Relaxed structures: amorphous Co70Si13B12P5

A learned potential made each cell by melting and quenching, and DFT then relaxed it at 0 K.

A cell of the glass, with its volume free (B12Co69P5Si13), relaxed in r2SCAN:
99
Lattice="10.0543 0 0 0 10.0543 0 0 0 10.0543" pbc="T T T"
Co 1.759 3.857 0.047
Si 3.089 1.907 0.089
B 0.939 7.725 0.248
Co 9.46 9.349 0.16
Co 3.533 7.901 0.258
Co 0.133 5.695 0.538
Co 8.015 7.274 0.498
Co 9.019 1.79 0.829
Co 3.336 5.424 0.815
Si 5.51 6.636 0.762
Co 1.767 9.656 0.77
Co 5.348 1.626 1.185
B 6.296 3.376 1.236
P 0.226 3.719 1.729
Co 8.135 4.095 1.694
Co 5.581 8.851 1.68
Co 1.35 1.871 1.81
Co 3.405 3.135 1.971
Co 3.544 0.482 2.138
Si 7.378 1.037 2.11
Co 0.245 8.008 2.113
Si 9.847 0.228 2.245
P 2.461 8.198 2.216
Co 5.329 4.741 2.334
Co 7.969 8.851 2.344
Si 9.071 6.166 2.432
Co 1.587 5.956 2.485
Co 4.059 6.818 2.579
Co 6.786 6.514 2.668
B 3.316 4.897 2.898
B 4.523 1.948 3.192
Co 6.447 2.793 3.289
Co 9.065 2.279 3.402
Co 1.663 0.019 3.547
Co 5.784 0.406 3.544
B 2.56 1.98 3.472
Co 1.504 3.739 3.584
Co 3.893 8.856 3.752
Co 8.194 4.753 3.954
Si 6.51 8.387 4.002
Co 1.469 7.731 4.222
B 7.434 1.332 4.333
Co 3.982 3.469 4.35
Co 8.541 7.233 4.343
Co 9.548 9.521 4.475
P 5.904 4.486 4.555
Co 5.213 6.646 4.64
Co 2.779 5.678 4.664
Co 3.657 0.955 4.802
B 9.875 3.506 4.878
Co 0.357 5.593 4.887
Co 1.155 1.8 5.175
Co 7.733 3.062 5.478
B 10.05 7.815 5.52
Si 3.376 7.655 5.608
Co 5.893 1.567 5.728
Co 5.196 9.049 5.729
Si 1.885 4.004 5.892
Co 8.407 0.818 5.999
B 8.964 4.594 5.97
Co 7.027 5.592 5.988
Co 1.853 9.49 5.963
Co 7.477 8.254 6.247
Co 4.455 4.983 6.368
Co 3.682 2.646 6.693
Co 9.076 6.487 6.682
Co 1.466 7.075 6.723
P 4.292 0.484 6.901
Co 9.66 2.776 6.894
Si 5.478 7.136 6.951
Co 9.661 8.998 7.043
P 0.704 0.809 7.274
B 7.306 2.203 7.393
B 3.285 6.352 7.351
Co 6.576 0.143 7.517
Co 7.974 4.214 7.713
Co 0.505 5.001 7.812
Co 3.653 8.334 7.836
Co 1.679 2.778 7.877
Si 5.765 4.004 7.943
Co 7.287 6.542 8.247
Si 3.139 4.447 8.311
Co 2.851 0.609 8.383
Co 8.702 1.04 8.476
Co 5.159 1.767 8.568
Si 7.989 8.73 8.574
Co 1.403 8.872 8.619
Co 4.711 6.004 8.774
Co 9.762 7.223 8.757
B 8.807 5.455 9.089
Co 2.08 6.447 9.063
Co 5.818 8.2 9.169
Co 9.517 3.459 9.349
Co 0.787 1.343 9.508
Co 7.142 2.612 9.554
Si 4.567 9.93 9.828
Co 6.879 4.98 9.949
Co 7.002 0.208 10.049
Co 4.695 3.733 10.037

A cell of the glass, with its volume free (B12Co71P5Si13), relaxed in r2SCAN:
101
Lattice="10.1122 0 0 0 10.1122 0 0 0 10.1122" pbc="T T T"
Co 2.803 0.467 0.078
Co 6.846 1.148 0.068
Co 0.799 1.477 0.087
Co 4.424 2.196 0.128
Co 6.272 3.417 0.383
Co 5.735 5.64 0.381
Co 5.312 8.097 0.587
Si 3.661 6.397 0.982
Co 8.107 4.916 1.101
Co 7.955 9.17 1.198
Co 2.404 2.814 1.32
Co 4.887 0.202 1.44
Si 9.057 1.084 1.378
Co 2.882 8.494 1.354
Co 0.121 3.257 1.545
Co 1.543 5.31 1.545
Co 9.568 6.961 1.61
Si 7.191 7.051 1.653
Co 0.386 9.261 1.811
B 1.413 7.373 1.949
B 6.801 0.76 2.124
Co 4.006 4.366 2.112
P 2.847 0.762 2.248
Co 7.681 2.692 2.157
Si 6.299 4.527 2.537
Co 5.33 2.301 2.622
Si 9.699 4.988 2.809
Co 5.384 6.587 2.884
P 4.327 8.498 2.923
Co 0.822 1.237 2.998
Co 6.427 9.037 3.057
Co 2.984 6.585 3.302
Si 8.738 8.316 3.341
Co 8.32 0.478 3.435
Co 7.988 6.117 3.54
Co 2.184 9.142 3.546
Co 1.654 4.124 3.602
Co 3.202 2.446 3.771
Co 9.388 2.885 3.79
Co 0.621 6.991 3.808
Co 4.384 0.357 3.929
B 6.377 0.962 3.923
Co 4.371 4.661 4.414
B 2.373 0.721 4.536
Co 7.128 3.759 4.562
Co 0.105 9.499 4.689
Co 5.2 8.195 4.948
B 9.331 1.19 4.958
Si 6.292 6.142 4.972
Co 10.02 4.963 5.096
Si 2.776 7.838 5.249
Co 5.21 2.578 5.262
Co 1.061 1.945 5.362
B 2.798 3.55 5.401
Co 7.489 9.097 5.382
Co 2.205 5.534 5.516
Co 8.954 7.294 5.53
Co 7.357 1.425 5.639
Si 5.401 0.27 5.947
Co 9.11 2.921 6.122
Co 3.307 1.771 6.235
Co 8.069 5.224 6.245
Co 4.243 6.436 6.192
Co 2.055 9.726 6.181
B 7.061 3.251 6.571
P 0.423 8.388 6.632
Co 9.29 0.308 6.788
Co 5.804 4.779 6.764
Co 1.319 3.763 6.87
Co 6.567 7.322 7.018
Co 3.715 4.082 7.203
Co 4.394 8.747 7.168
Co 0.191 6.168 7.294
Co 2.29 7.511 7.436
Co 6.849 9.878 7.641
Co 8.746 8.238 7.802
P 3.043 0.394 7.947
Co 5.563 2.406 7.93
Co 0.304 1.917 8.029
Si 7.9 1.866 7.988
Si 9.46 4.132 7.967
B 8.107 6.204 7.991
P 2.247 5.457 8.09
Co 7.33 4.23 8.519
B 6.306 5.925 8.512
Co 4.376 6.481 8.586
Co 1.045 9.484 8.622
Co 2.638 2.478 8.67
B 5.701 8.281 8.656
B 5.247 4.399 8.794
Co 4.954 0.069 9.119
Co 8.919 0.203 9.279
Si 3.314 8.44 9.285
Co 1.043 4.047 9.516
Co 9.382 5.81 9.54
Co 7.359 7.346 9.541
B 6.845 9.292 9.608
Co 3.461 4.49 9.82
Co 1.558 6.882 9.823
Co 8.777 2.817 9.904
Si 9.644 8.199 9.889

A cell of the glass, with its volume free (B12Co69P5Si13), relaxed in r2SCAN:
99
Lattice="10.0525 0 0 0 10.0525 0 0 0 10.0525" pbc="T T T"
Si 1.456 1.92 0.088
B 5.735 2.477 0.075
Co 4.598 5.519 0.246
Co 9.855 3.749 0.303
B 6.228 4.211 0.405
Co 6.89 0.727 0.52
P 8.818 1.674 0.765
Co 2.239 3.894 0.779
Co 6.721 6.442 0.856
Si 9.036 5.944 0.961
Co 3.134 7.402 0.992
Si 7.396 8.731 1.024
Co 2.629 9.839 0.972
Co 4.606 1.075 1.168
Co 0.413 0.268 1.325
Co 4.389 3.31 1.328
Co 5.159 8.688 1.504
Co 7.81 4.238 1.653
Co 1.091 6.004 1.68
Co 9.418 8.018 1.7
Si 3.301 5.348 2.175
P 1.453 8.415 2.15
Co 2.325 1.763 2.378
Co 6.598 2.252 2.366
B 10.017 4.442 2.449
Co 9.762 2.476 2.528
Co 5.045 6.631 2.546
Co 8.349 0.209 2.713
B 7.027 5.781 2.762
Co 5.526 4.378 2.946
Co 3.714 9.963 3.036
Co 6.005 0.101 3.118
Co 7.126 7.821 3.075
Co 1.898 3.956 3.22
Co 8.973 5.955 3.415
Co 2.699 7.236 3.473
Co 4.523 2.231 3.696
Co 0.588 0.314 3.781
Si 9.219 8.304 3.862
Co 7.596 3.819 3.955
B 1.085 2.292 4.109
Si 5.001 8.014 4.25
Si 8.754 1.715 4.467
Co 3.795 5.365 4.531
Co 9.962 3.913 4.565
Si 2.404 9.133 4.578
Co 6.415 6.024 4.672
Si 1.469 5.623 4.799
Co 2.662 1.359 4.906
Co 6.537 1.692 4.976
Co 7.178 9.361 5.041
B 8.388 5.116 5.249
Co 5.466 3.877 5.29
Co 4.649 10.021 5.267
Co 0.847 7.646 5.404
Co 8.361 7.126 5.694
Co 9.402 9.518 5.723
Co 2.079 3.612 5.861
Co 0.384 1.662 5.972
Co 3.387 7.691 6.018
Co 8.479 3.244 6.327
Co 4.352 2.157 6.517
Co 5.814 7.693 6.49
Co 1.634 9.666 6.535
Co 9.841 5.33 6.65
Co 4.711 5.659 6.678
Co 7.114 5.224 6.838
B 0.331 3.368 6.917
P 6.062 9.852 6.949
P 6.534 2.825 7.03
Co 7.997 0.997 7.099
Co 2.084 6.024 7.173
Si 2.221 1.724 7.373
Co 7.934 8.663 7.446
B 9.92 0.111 7.56
Si 3.495 4.056 7.663
B 8.546 6.557 7.711
Co 0.161 7.982 7.699
B 2.227 8.123 7.658
Co 3.831 9.786 7.686
B 9.388 3.976 8.279
Co 9.944 1.969 8.423
Co 5.734 1.327 8.468
Co 1.482 3.87 8.484
Co 3.902 7.225 8.473
Co 5.539 3.911 8.576
Si 6.111 6.401 8.557
B 7.269 0.073 8.75
Co 1.544 10.039 8.877
Co 0.119 5.874 9.004
Co 6 8.641 9.124
Co 3.559 2.228 9.179
Co 7.679 2.747 9.205
Co 7.845 5.06 9.205
Co 8.378 7.508 9.434
Co 9.117 9.808 9.447
Si 2.332 5.867 9.542
P 3.957 9 9.69
Co 0.955 7.998 9.947

A cell of the glass, with its volume free (B12Co71P5Si13), relaxed in r2SCAN:
101
Lattice="10.0991 0 0 0 10.0991 0 0 0 10.0991" pbc="T T T"
Co 2.403 3.15 0.139
B 6.387 5.308 0.08
B 4.132 8.614 0.064
Co 6.793 3.408 0.384
B 6.51 1.259 0.468
Co 4.397 4.774 0.489
Si 2.079 5.369 0.47
Co 5.431 7.093 0.462
Co 4.726 2.179 0.749
Si 2.792 1 0.813
Co 1.244 7.605 0.809
Co 9.026 2.259 0.924
Si 9.627 6.05 0.945
Si 7.387 8.158 0.866
B 0.963 2.068 1.296
Co 5.521 9.637 1.258
Co 0.574 9.994 1.44
Co 7.478 5.997 1.623
Co 8.044 0.123 1.675
Co 3.328 6.893 1.68
Co 0.602 4.031 1.778
Co 3.051 9.244 1.983
Co 9.248 7.916 2.244
Co 6.751 2.154 2.327
Co 2.438 2.623 2.583
Co 5.354 5.904 2.581
P 8.649 3.317 2.746
Si 4.989 3.51 2.74
Co 3.094 4.792 2.731
Si 1.237 6.241 2.79
P 4.74 8.172 2.822
B 6.356 0.384 3.021
Co 4.444 1.074 2.993
Co 0.007 1.7 3.063
Co 6.953 8.555 3.115
B 9.556 9.82 3.152
Co 9.265 5.39 3.306
Co 1.188 8.525 3.338
Co 2.092 0.578 3.614
Co 7.053 4.335 3.758
Co 7.991 0.886 4.038
Si 7.425 6.594 4.05
Co 1.358 4.472 4.412
Co 2.876 6.717 4.438
Co 3.623 9.093 4.599
Co 5.868 2.359 4.739
Co 3.462 2.866 4.728
Co 4.91 5.01 4.693
Co 5.389 7.363 4.683
Co 8.98 8.418 4.689
B 4.069 0.94 4.929
Si 1.111 2.309 4.924
Co 9.081 3.162 4.912
Co 5.834 9.963 4.943
Co 0.457 6.755 4.977
Co 10.043 0.3 5.203
Si 1.577 8.684 5.581
Co 8.581 5.568 5.693
B 7.885 10.003 5.702
P 3.005 4.973 5.855
Co 2.376 0.73 6.023
P 7.006 3.86 5.986
Co 7.191 8.18 6.151
B 5.105 8.474 6.27
Co 7.72 1.798 6.439
Si 0.634 5.163 6.603
Co 6.452 6.042 6.68
Co 4.136 6.684 6.691
Co 4.559 1.573 6.775
Co 2.222 3.154 6.775
Co 4.827 3.952 6.819
Co 0.247 1.725 7.096
Co 1.822 7.057 7.129
Co 9.393 7.419 7.224
Co 9.106 3.792 7.275
Co 3.458 9.079 7.341
Co 6.236 10.098 7.252
Co 8.739 9.888 7.498
Co 0.961 9.512 7.67
B 8.579 5.594 7.8
B 7.659 8.281 8.103
Co 2.683 1.269 8.282
Co 6.922 4.278 8.271
Co 2.787 4.931 8.302
Co 5.582 8.054 8.276
Co 6.141 1.984 8.594
Si 5.09 5.742 8.566
Co 8.472 2.083 8.749
Si 0.739 3.489 8.746
Si 4.168 3.106 8.805
B 1.156 7.834 8.83
Co 0.368 5.932 8.886
Co 4.673 0.198 9.132
Co 7.613 6.587 9.157
Co 3.198 7.094 9.204
Co 7.144 9.811 9.426
Co 0.805 1.364 9.516
Co 9.372 8.306 9.57
Co 2.334 9.318 9.633
Co 8.836 4.386 9.729
P 9.16 0.291 9.864
